Relaxed structures: amorphous Hf73Lu16Al11 oxynitride with 50% N

A learned potential made each cell by melting and quenching, and DFT then relaxed it at 0 K.

A cell of the glass, with its volume free (Al4Hf30Lu6N30O30), relaxed in r2SCAN+rVV10:
100
Lattice="10.8092 0 0 0 10.8092 0 0 0 10.8092" pbc="T T T"
Al 6.132 1.098 0.176
N 8.521 8.174 0.426
Hf 3.522 2.785 0.454
N 4.891 7.311 0.544
O 0.381 8.858 0.581
O 10.391 2.911 0.71
N 2.057 6.396 0.732
O 7.074 5.467 0.789
Hf 6.375 8.775 0.92
O 7.701 2.803 0.992
N 10.149 5.579 1.033
Hf 9.469 10.065 1.015
O 7.439 10.736 1.07
Lu 3.297 9.6 1.398
Hf 1.068 4.402 1.498
N 4.34 4.383 1.46
N 5.241 1.86 1.709
Hf 8.521 6.527 1.979
O 2.185 2.523 2.064
Hf 6.265 3.906 2.052
Hf 3.635 6.251 2.07
Hf 9.101 2.533 2.419
N 5.235 9.566 2.431
O 9.942 0.585 2.487
O 7.188 7.923 2.789
O 2.037 10.502 2.795
Hf 5.952 0.516 3.057
O 10.793 3.591 3.131
O 3.201 8.102 3.065
N 8.112 4.261 3.24
O 2.242 5.102 3.276
Lu 0.932 1.384 3.504
Lu 3.812 2.752 3.481
O 5.07 6.358 3.557
O 7.612 1.526 3.707
N 9.437 6.777 3.843
Hf 5.418 8.279 4.026
N 5.577 3.81 4.077
N 4.473 0.878 4.423
Hf 9.72 4.874 4.398
Hf 2.482 9.404 4.519
O 9.658 2.201 4.855
O 2.26 2.95 4.999
Al 2.028 4.749 5.017
Hf 8.353 7.997 5.089
N 6.866 9.793 5.067
Hf 7.211 3.205 5.177
O 9.656 9.57 5.184
N 1.418 0.238 5.327
Hf 8.537 0.454 5.358
Hf 5.089 5.393 5.379
N 4.187 8.899 5.624
O 0.465 4.918 5.82
N 6.418 6.963 5.872
N 1.443 8.208 5.976
Hf 5.4 0.177 6.066
N 3.185 5.647 6.14
N 8.72 4.357 6.19
Al 3.09 7.514 6.536
Hf 2.368 1.546 6.592
N 7.039 1.525 6.576
N 6.057 4.2 6.725
Hf 0.362 9.92 6.669
Hf 10.18 2.879 6.91
N 8.851 7.336 6.931
N 9.814 0.734 7.004
Lu 0.16 6.685 7.18
O 4.267 1.645 7.253
Hf 7.541 5.582 7.382
Hf 5.921 8.321 7.467
N 1.286 2.843 7.746
O 5.143 10.144 7.927
O 4.096 7.649 7.993
N 1.899 10.808 8.024
Hf 5.992 2.69 8.21
O 7.763 9.676 8.348
Lu 2.639 4.554 8.399
O 10.683 8.724 8.536
Hf 8.701 0.714 8.719
N 9.542 2.755 8.826
N 1.604 6.431 8.85
N 6.729 7.087 8.912
Hf 8.597 7.994 9.035
Hf 3.832 0.227 9.152
O 6.959 4.407 9.164
O 9.57 6.08 9.161
O 7.068 1.511 9.522
O 4.371 5.324 9.451
N 4.638 2.071 9.716
Hf 1.03 9.959 9.729
Hf 0.609 2.239 9.797
Hf 3.35 7.111 9.878
Al 5.977 5.82 10.131
O 2.886 9.135 10.064
N 10.102 0.281 10.192
N 1.872 3.735 10.405
Lu 8.839 4.205 10.381
O 2.19 0.823 10.573
Hf 0.312 6.882 10.584
O 5.142 10.35 10.691

A cell of the glass, with its volume free (Al5Hf28Lu6N29O29), relaxed in r2SCAN+rVV10:
97
Lattice="10.8484 0 0 0 10.8484 0 0 0 10.8484" pbc="T T T"
Hf 1.032 6.656 0.118
N 2.274 0.159 0.327
Hf 9.161 4.812 0.329
Hf 6.279 6.968 0.289
N 10.258 1.267 0.379
Hf 3.896 4.944 0.493
Hf 0.106 10.016 0.605
N 1.643 8.556 0.661
O 9.369 8.884 0.842
Hf 3.388 1.786 0.856
Hf 7.48 9.663 0.959
N 4.965 3.24 1.453
N 2.195 5.737 1.536
N 10.272 6.213 1.513
N 4.965 6.242 1.715
O 9.802 3.622 1.875
N 7.337 7.707 1.906
Al 2.486 9.971 2.052
O 4.107 9.007 2.283
Hf 10.619 1.834 2.386
N 1.561 2.889 2.394
O 0.689 10.781 2.448
N 6.792 10.823 2.37
Hf 9.205 7.621 2.645
Hf 0.713 4.79 2.665
N 3.534 0.761 2.799
Hf 3.081 7.177 2.878
O 1.925 8.763 3.436
O 9.3 9.444 3.447
Hf 5.633 3.102 3.469
Hf 6.214 6.725 3.469
Hf 5.099 10.322 3.468
O 9.291 1.55 3.926
N 6.761 4.728 3.882
Hf 2.618 2.165 3.971
Hf 7.922 0.114 4.198
N 1.864 5.647 4.25
O 8.27 6.859 4.333
N 3.997 3.665 4.406
O 10.162 4.827 4.436
N 4.416 6.912 4.442
Lu 0.388 9.84 4.479
N 6.2 1.333 4.62
N 6.493 8.921 4.663
N 1.051 1.296 4.962
Hf 8.252 4.875 5.215
O 10.749 7.621 5.232
Al 0.408 5.901 5.312
Hf 3.526 5.347 5.487
O 4.206 10.38 5.501
Al 5.141 0.959 6.027
Hf 8.019 8.373 5.964
N 8.912 10.401 6.026
Lu 10.02 1.651 6.154
Lu 4.792 8.409 6.174
O 3.719 1.918 6.399
O 8.485 3.155 6.391
O 2.571 7.165 6.544
N 1.175 9.868 6.608
Hf 2.053 0.811 6.735
N 7.726 5.966 6.891
O 0.271 5.547 7.079
O 4.904 6.316 7.092
Hf 0.788 8.044 7.056
O 5.944 3.634 7.484
O 2.997 4.586 7.492
N 6.837 8.939 7.601
O 5.919 0.92 7.683
O 9.651 8.069 7.709
N 0.867 2.324 7.784
Hf 7.386 2.362 7.897
Hf 6.22 5.435 8.334
Lu 9.308 6.119 8.318
Lu 9.131 10.029 8.292
O 9.164 1.374 8.369
Hf 3.363 6.798 8.422
Lu 4.034 2.601 8.499
N 4.02 8.854 8.481
Hf 1.282 4.234 8.551
O 2.78 0.591 8.659
Hf 5.723 9.927 8.885
O 1.482 7.656 8.976
N 0.304 10.213 9.383
Hf 2.31 9.578 9.578
Hf 1.042 1.409 9.709
O 4.903 6.453 9.738
O 5.126 4.064 9.784
N 10.591 5.016 9.825
O 2.474 5.58 9.832
N 7.653 2.86 10.035
N 7.693 5.894 9.998
O 7.833 10.732 10.042
Al 8.776 1.436 10.184
N 2.402 2.969 10.193
O 4.949 1.395 10.285
O 6.012 8.917 10.649
Al 5.96 2.816 10.78

A cell of the glass, with its volume free (Al4Hf28Lu7N29O29), relaxed in r2SCAN+rVV10:
97
Lattice="10.8052 0 0 0 10.8052 0 0 0 10.8052" pbc="T T T"
O 9.812 3.266 0.043
Lu 5.28 4.353 0.045
N 4.156 2.427 0.083
N 4.31 10.22 0.324
N 6.907 9.18 0.493
N 8.985 0.766 0.974
N 1.48 0.927 0.985
Al 4.761 1.079 1.188
Hf 7.88 2.601 1.197
N 9.376 8.817 1.349
Hf 2.554 2.89 1.395
Hf 10.608 4.656 1.491
O 1.597 9.018 1.458
Hf 7.768 7.396 1.603
O 5.237 7.481 1.558
Al 5.33 9.293 1.657
N 1.268 6.251 1.916
N 6.38 1.423 2.071
N 6.569 4.322 2.086
N 9.371 6.176 2.219
N 3.868 4.448 2.362
Hf 0.05 7.866 2.465
Hf 8.359 10.349 2.51
N 9.222 3.38 2.63
Hf 2.206 10.633 2.779
N 3.604 1.584 2.915
N 1.124 3.49 2.911
Hf 5.13 6.095 2.964
O 6.585 9.489 3.007
O 4.045 9.675 2.952
Hf 5.478 2.942 3.356
Hf 8.108 4.909 3.452
Hf 2.199 5.33 3.465
N 7.028 6.77 3.552
O 9.437 0.546 3.836
Hf 10.407 2.354 3.947
O 9.314 8.738 3.897
O 1.181 9.039 3.888
N 3.673 6.659 4.25
N 1.264 0.817 4.542
Hf 5.337 10.247 4.483
Hf 2.61 2.422 4.713
O 6.843 3.887 4.763
O 5.774 1.311 4.912
O 0.901 6.562 4.876
O 4.379 3.583 5.093
Hf 7.999 7.696 5.168
Hf 10.488 9.99 5.154
O 1.829 4.262 5.294
O 8.976 5.817 5.335
Hf 2.416 7.948 5.326
N 10.01 3.287 5.7
N 6.617 9.179 5.694
N 3.857 9.534 5.789
Hf 0.07 5.185 6.201
O 9.312 8.726 6.433
O 9.486 0.418 6.453
Hf 5.415 2.391 6.624
Lu 7.598 4.673 6.591
N 1.118 9.33 6.595
N 3.134 1.933 6.657
Lu 3.386 4.916 6.723
Hf 5.213 8.098 6.816
Hf 2.584 10.777 6.817
O 6.804 6.69 6.854
O 3.407 7.06 6.94
N 7.374 2.617 7.286
Hf 9.378 2.132 7.365
Lu 7.831 9.997 7.417
O 10.581 6.734 7.658
O 1.468 4.736 7.759
O 9.343 4.494 8.034
N 4.669 3.839 8.111
Hf 0.124 8.591 8.191
N 5.369 1.181 8.451
N 5.637 9.051 8.474
O 0.186 2.157 8.709
N 2.916 0.08 8.823
Hf 3.573 2.278 8.88
O 8.895 8.531 8.934
N 8.382 0.702 9.04
Al 6.989 1.911 8.967
Lu 8.89 6.352 9.14
Al 4.723 10.46 9.248
Hf 0.31 4.117 9.26
O 1.637 8.159 9.526
O 0.063 10.247 9.779
O 4.168 6.121 10.234
Lu 5.617 7.67 10.156
O 7.005 3.124 10.251
O 10.527 5.826 10.339
Hf 8.572 9.897 10.442
Hf 2.04 9.961 10.512
Hf 10.589 1.321 10.627
O 7.289 6.39 10.605
N 1.7 4.065 10.729
Lu 2.099 6.339 10.686

A cell of the glass, with its volume free (Al4Hf30Lu6N30O30), relaxed in r2SCAN+rVV10:
100
Lattice="10.9583 0 0 0 10.9583 0 0 0 10.9583" pbc="T T T"
N 0.694 2.549 0.063
N 2.798 0.351 0.226
N 7.45 3.697 0.4
Hf 1.801 5.407 0.48
Hf 10.111 7.22 0.486
N 5.325 5.752 0.607
N 4.988 2.031 0.71
Hf 9.781 3.576 0.831
N 2.949 3.741 1.151
Hf 7.349 5.681 1.235
Hf 7.543 9.671 1.196
O 10.087 10.738 1.152
Hf 4.456 10.914 1.311
Lu 0.949 0.901 1.41
N 10.807 5.36 1.368
N 2.584 6.864 1.508
O 7.577 0.785 1.582
Hf 4.943 3.872 1.599
O 8.226 7.543 1.681
N 0.279 8.314 1.766
Hf 4.654 7.349 1.86
O 3.256 9.335 2.079
O 9.996 2.174 2.537
O 8.712 4.724 2.466
N 5.978 8.96 2.458
Al 10.341 9.656 2.583
Al 2.509 3.399 2.96
Hf 1.936 8.097 3.109
O 1.781 1.781 3.187
N 6.306 5.981 3.182
N 8.648 9.755 3.268
Hf 8.245 1 3.489
Hf 10.56 5.574 3.471
O 0.781 10.285 3.547
O 4.131 0.502 3.608
N 4.244 3.679 3.599
Hf 7.69 7.887 3.638
O 1.141 4.223 3.718
O 3.752 7.003 3.705
O 7.095 2.799 3.791
Hf 7.732 4.737 4.338
O 0.626 7.095 4.325
Lu 5.119 9.533 4.349
Hf 10.869 2.518 4.384
Hf 5.326 1.964 4.498
Hf 2.26 0.158 4.629
N 8.893 6.558 4.562
N 6.61 0.312 4.656
O 9.73 4.103 4.804
Hf 4.58 5.519 4.767
O 3.021 9.172 4.765
N 9.484 1.085 5.183
O 6.86 8.558 5.47
N 1.31 1.734 5.756
N 6.314 4.96 5.859
Hf 7.729 10.357 6.098
O 4.593 7.225 6.23
Lu 10.181 7.483 6.169
O 3.543 4.55 6.32
N 4.684 2.02 6.399
O 9.599 9.504 6.448
Hf 10.828 0.159 6.501
N 1.725 10.206 6.609
Hf 2.75 8.283 6.752
Hf 6.506 6.871 7
Hf 2.467 2.905 7.054
N 1.172 7.109 7.068
Hf 5.222 3.932 7.463
O 0.864 3.935 7.7
O 8.551 7.019 7.668
N 6.609 10.641 7.71
Al 5.579 1.175 7.793
O 10.322 0.741 8.294
N 6.01 5.428 8.524
O 6.507 2.543 8.635
Hf 1.078 5.833 8.566
N 3.408 8.8 8.633
O 1.859 1.821 8.704
O 3.789 3.305 8.743
Lu 2.299 10.705 8.712
N 6.254 7.933 8.757
O 4.321 0.61 8.895
Hf 10.887 2.614 9.136
Hf 5.302 9.662 9.206
Lu 7.845 4.413 9.291
Al 8 7.711 9.267
N 2.839 5.723 9.582
N 9.942 4.266 9.727
Hf 4.711 6.561 9.709
O 0.727 9.943 9.956
Hf 9.864 10.63 10.094
N 0.595 6.993 10.155
O 8.969 1.589 10.261
O 8.173 6.322 10.401
N 8.726 8.988 10.367
Hf 3.116 2.295 10.452
Hf 6.926 1.7 10.811
O 4.48 8.261 10.941
Lu 2.169 8.503 10.875
N 6.062 10.54 10.941

A cell of the glass, with its volume free (Al5Hf28Lu6N29O29), relaxed in r2SCAN+rVV10:
97
Lattice="10.7767 0 0 0 10.7767 0 0 0 10.7767" pbc="T T T"
N 2.274 9.328 0.026
Lu 0.647 5.441 0.146
N 9.37 4.628 0.476
N 3.422 6.274 0.539
O 10.558 10.205 0.466
O 1.815 1.224 0.605
O 9.799 2.017 0.562
Hf 6.359 9.17 0.628
O 10.383 7.408 0.683
N 7.06 7.296 0.929
Hf 3.534 10.744 1.077
Hf 8.153 2.979 1.316
Hf 5.401 5.967 1.268
Hf 2.878 3.11 1.515
Hf 0.946 8.852 1.597
Hf 8.65 6.19 1.652
Hf 0.143 1.107 1.897
N 1.384 4.444 1.974
O 7.107 4.808 2.012
O 7.657 10.003 2.01
N 5.011 9.76 2.122
O 3.882 1.504 2.471
N 4.362 4.277 2.529
N 6.824 2.202 2.746
O 2.343 9.892 2.751
O 1.189 7.383 2.985
N 10.523 10.171 2.997
Lu 2.75 5.821 3.109
O 9.017 7.735 3.132
Hf 6.253 0.36 3.247
O 1.508 2.144 3.194
O 9.62 2.256 3.169
O 4.599 7.031 3.174
O 9.595 5.219 3.302
Al 8.804 9.517 3.27
Hf 0.236 3.787 3.638
Hf 6.106 3.9 3.599
Hf 3.981 8.827 3.692
Hf 10.464 6.82 4.29
Hf 3.461 2.012 4.44
O 6.856 5.615 4.595
N 7.888 10.568 4.555
O 1.178 5.32 4.657
Hf 0.928 10.031 4.735
N 4.985 0.756 4.932
Hf 9.032 1.516 5.109
N 2.523 8.798 5.246
O 4.852 3.481 5.259
O 10.378 8.532 5.334
N 5.306 8.942 5.259
N 2.334 0.688 5.442
O 7.628 3.113 5.367
O 10.552 3.123 5.647
Hf 5.786 6.93 5.628
O 3.765 6.235 5.782
N 10.48 0.425 6.023
O 9.646 5.909 6.07
Hf 6.907 9.785 6.283
Lu 6.095 1.955 6.419
Hf 7.929 4.867 6.374
Al 2.637 7.478 6.498
Hf 3.7 10.23 6.519
N 2.466 3.375 6.668
Hf 1.244 1.718 6.865
Lu 0.757 4.832 6.917
N 7.41 7.924 6.879
Hf 4.149 4.522 7.013
N 6.087 5.628 7.221
O 1.115 6.938 7.171
N 7.923 0.819 7.262
Lu 9.811 7.787 7.289
O 5.477 0.017 7.544
O 3.526 8.492 7.627
Al 9.646 0.322 7.71
N 2.512 0.528 8.173
N 5.256 2.929 8.18
N 8.201 4.176 8.226
O 3.336 5.71 8.48
N 10.669 1.597 8.628
N 10.349 9.563 8.588
Hf 6.779 6.828 8.881
O 0.303 4.53 9.016
Hf 6.74 0.759 9.249
Hf 3.806 1.852 9.17
Al 6.618 3.814 9.189
O 8.764 7.204 9.168
Hf 9.576 3.242 9.483
Hf 1.031 0.046 9.595
Lu 3.399 7.838 9.639
O 5.48 8.148 9.694
Al 3.886 4.994 10.001
N 7.659 9.971 10.006
N 5.775 5.213 10.08
N 7.441 2.482 10.233
Hf 9.319 8.875 10.205
N 4.889 0.536 10.349
N 3.14 3.374 10.313

A cell of the glass, with its volume free (Al4Hf28Lu7N29O29), relaxed in r2SCAN+rVV10:
97
Lattice="10.7459 0 0 0 10.7459 0 0 0 10.7459" pbc="T T T"
O 4.665 1.857 0.01
Hf 0.235 0.561 0.072
Hf 10.489 7.009 0.066
O 10.182 4.921 0.217
O 6.643 7.802 0.343
O 7.245 4.766 0.548
O 4.382 5.843 0.519
O 6.625 10.371 0.571
O 7.565 1.951 0.69
N 10.243 2.36 0.984
O 3.255 8.437 1.149
N 1.904 3.9 1.291
N 9.407 10.509 1.33
Hf 5.133 7.459 1.543
N 9.182 7.597 1.452
Lu 2.935 1.965 1.587
Hf 2.459 5.86 1.554
N 1.586 0.214 1.735
Hf 5.848 1.228 1.675
Hf 7.898 9.14 1.81
N 5.49 3.274 2.255
Hf 0.074 4.032 2.31
Hf 8.847 1.522 2.437
N 0.646 5.953 2.531
Al 0.03 10.215 2.624
O 8.692 3.615 2.724
Hf 6.934 4.716 2.772
N 4.29 0.622 2.88
O 6.386 6.697 2.925
Hf 2.811 9.614 2.883
N 7.161 0.489 3.245
N 3.591 6.065 3.18
Hf 9.971 7.288 3.27
N 0.848 8.742 3.261
N 4.871 8.806 3.415
O 2.673 2.545 3.642
N 8.572 8.844 3.807
N 10.191 0.783 3.873
O 8.589 5.936 4.152
Hf 4.642 3.084 4.294
Al 4.32 7.281 4.275
O 0.337 3.692 4.367
Hf 5.516 10.627 4.377
O 6.075 4.528 4.579
Hf 1.183 1.674 4.662
Lu 2.071 5.514 4.775
Lu 7.24 7.514 4.998
O 2.24 10.602 5
O 2.776 7.771 5.079
Hf 8.738 10.527 5.168
O 5.707 1.73 5.444
Lu 0.85 8.731 5.472
Lu 9.522 4.715 5.627
N 3.566 4.121 5.707
N 0.174 6.508 5.78
O 5.137 7.088 5.829
O 6.868 9.769 5.857
N 9.833 9.503 6.427
O 8.758 1.467 6.454
O 7.732 4.022 6.511
N 1.157 1.782 6.675
Lu 5.869 5.147 6.784
O 4.435 9.784 6.783
O 7.444 6.742 7.047
Hf 3.496 7.911 7
Hf 2.584 0.253 7.234
Hf 6.949 2.312 7.235
Hf 2.615 3.408 7.343
N 2.706 6.013 7.376
N 3.74 1.771 7.543
Al 6.116 9.921 7.488
Hf 0.663 6.224 7.745
N 1.576 8.755 7.731
Hf 10.166 1.981 7.942
N 0.293 4.208 7.963
O 5.768 3.502 8.281
Hf 10.23 9.117 8.334
N 6.179 0.697 8.494
O 7.28 9.093 8.59
O 5.696 5.957 8.935
N 8.372 2.536 8.983
Hf 7.379 7.181 9.028
N 9.589 7.166 8.971
O 4.032 8.006 8.982
N 9.713 0.199 9.095
Al 4.426 1.15 9.125
Hf 3.557 5.959 9.281
N 3.133 3.965 9.373
N 2.969 10.734 9.398
O 0.899 2.013 9.493
Hf 7.745 0.518 9.818
Hf 2.49 8.928 9.944
Hf 1.186 3.931 10.041
N 1.712 6.402 10.2
Lu 5.404 3.963 10.427
O 0.482 9.038 10.388
Hf 8.7 3.508 10.719
